Relaxed crystal structures

In3AlBi4 (P-43m), relaxed in r2SCAN+rVV10:
{"group": "P-43m", "cell": {"a": 6.619}, "sites": [["In", "3c", 0, 0.5, 0.5], ["Al", "1a", 0, 0, 0], ["Bi", "4e", 0.2416, 0.2416, 0.2416]]}

In3AlBi4 (P-43m), relaxed in r2SCAN:
{"group": "P-43m", "cell": {"a": 6.657}, "sites": [["In", "3c", 0, 0.5, 0.5], ["Al", "1a", 0, 0, 0], ["Bi", "4e", 0.2415, 0.2415, 0.2415]]}
